Relaxed structures from a DFT study of perovskite CaTiO3 with 1 Al for Ti and 1 F for O in 8 formula units; lowest arrangement found, stress-free

They can include metastable forms, forms that only their symmetry keeps from distorting, and reference structures, such as a clean host or a free molecule. Many lattices were held, and may come from another functional. Learned potentials proposed many of the starting structures, and made any amorphous part.

A crystal, started in the perovskite structure (1 Al, 8 Ca, 1 F, 23 O and 7 Ti atoms), relaxed in PBEsol with the lattice free:
40
Lattice="7.5844 -0.0723 0.005 -0.0723 7.6348 0.0111 0.005 0.0112 7.558" pbc="T T T"
Ca 3.651 0.171 0.023
Ca 3.579 3.972 0.01
Ca 7.404 3.994 0.03
O 5.449 5.294 0.012
O 3.764 2.196 1.563
O 1.526 3.785 1.607
O 7.525 5.974 1.625
O 5.286 7.574 1.595
Ti 1.89 1.92 1.899
Ti 5.697 1.88 1.899
Ti 1.856 5.743 1.888
Ti 5.631 5.704 1.891
O 2.233 -0.016 2.183
O 7.561 1.503 2.22
O 5.968 3.756 2.209
O 3.744 5.354 2.168
O 5.271 1.626 3.785
O 2.106 2.235 3.806
Ca 0.11 3.695 3.755
Ca 3.961 3.686 3.797
O 1.535 5.524 3.813
O 5.828 6.042 3.782
Ca 3.867 7.376 3.769
Ca 0.117 7.466 3.788
O 0.001 1.57 5.349
O 5.952 3.751 5.354
O 3.719 5.4 5.408
F 2.161 7.558 5.369
Ti 5.697 1.877 5.66
Ti 1.853 2.071 5.725
Al 1.835 5.653 5.682
Ti 5.63 5.709 5.684
O -0.025 6.048 5.933
O 3.747 2.164 5.999
O 1.531 3.83 5.994
O 5.311 7.586 6.003
Ca 7.391 0.046 7.54
O 1.647 1.496 7.54
O 2.166 5.941 7.537
O 6.057 2.086 7.562

A crystal, started in the perovskite structure (1 Al, 8 Ca, 1 F, 23 O and 7 Ti atoms), relaxed in r2SCAN+rVV10 with the lattice free:
40
Lattice="7.5896 -0.0611 0.0042 -0.0612 7.6347 0.0098 0.0042 0.0098 7.569" pbc="T T T"
Ca 3.656 0.15 0.017
Ca 7.425 3.997 0.026
O 5.466 5.321 0.01
O 3.774 2.203 1.571
O 1.539 3.789 1.618
O 7.541 5.985 1.639
O 5.307 7.588 1.599
Ti 1.887 1.911 1.901
Ti 5.691 1.883 1.896
Ti 1.862 5.737 1.891
Ti 5.643 5.706 1.897
O 2.234 -0.012 2.178
O 7.573 1.522 2.216
O 5.976 3.771 2.205
O 3.755 5.367 2.158
O 5.29 1.64 3.79
O 2.117 2.217 3.811
Ca 0.109 3.702 3.763
Ca 3.952 3.7 3.8
O 1.563 5.528 3.822
O 5.834 6.047 3.786
Ca 3.867 7.397 3.782
Ca 0.12 7.471 3.796
O 0.006 1.577 5.363
O 5.956 3.766 5.367
O 3.724 5.417 5.427
F 2.162 7.557 5.391
Ti 5.694 1.878 5.672
Ti 1.854 2.069 5.729
Al 1.843 5.653 5.689
Ti 5.644 5.707 5.687
O -0.013 6.042 5.927
O 3.755 2.163 6.003
O 1.546 3.832 5.987
O 5.331 7.598 6.001
O 2.155 5.937 7.543
Ca 7.406 0.045 7.551
O 1.654 1.508 7.55
O 6.062 2.099 7.571
Ca 3.601 3.98 7.575

A crystal, started in the perovskite structure (1 Al, 8 Ca, 1 F, 23 O and 7 Ti atoms), relaxed in LDA with the lattice free:
40
Lattice="7.5133 -0.0801 0.0055 -0.0803 7.553 0.0106 0.0055 0.0106 7.4828" pbc="T T T"
Ca 3.61 0.163 0.022
Ca 7.329 3.953 0.029
O 5.387 5.229 0.012
O 3.732 2.185 1.536
O 1.503 3.748 1.584
O -0.062 5.999 1.596
O 5.223 7.498 1.568
Ti 5.624 1.841 1.874
Ti 1.863 1.878 1.881
Ti 5.575 5.619 1.878
Ti 1.826 5.664 1.87
O 2.226 -0.013 2.171
O 7.493 1.479 2.211
O 5.919 3.72 2.199
O 3.704 5.29 2.156
O 5.208 1.605 3.747
Ca 0.113 3.625 3.719
O 5.771 5.997 3.745
Ca 3.825 7.279 3.735
Ca 0.121 7.379 3.75
O 2.095 2.214 3.769
Ca 3.927 3.632 3.758
O 1.506 5.459 3.776
O 0.001 1.55 5.284
O 5.9 3.715 5.288
O 3.676 5.338 5.344
F 2.139 7.481 5.309
Ti 5.63 1.837 5.609
Al 1.811 5.594 5.626
Ti 5.577 5.624 5.621
Ti 1.829 2.038 5.667
O 5.328 -0.047 5.944
O 1.507 3.787 5.941
O -0.029 5.996 5.879
O 3.714 2.145 5.952
Ca 7.303 0.04 7.466
O 1.627 1.461 7.468
O 6.018 2.072 7.486
Ca 3.532 3.941 7.49
O 2.148 5.878 7.46
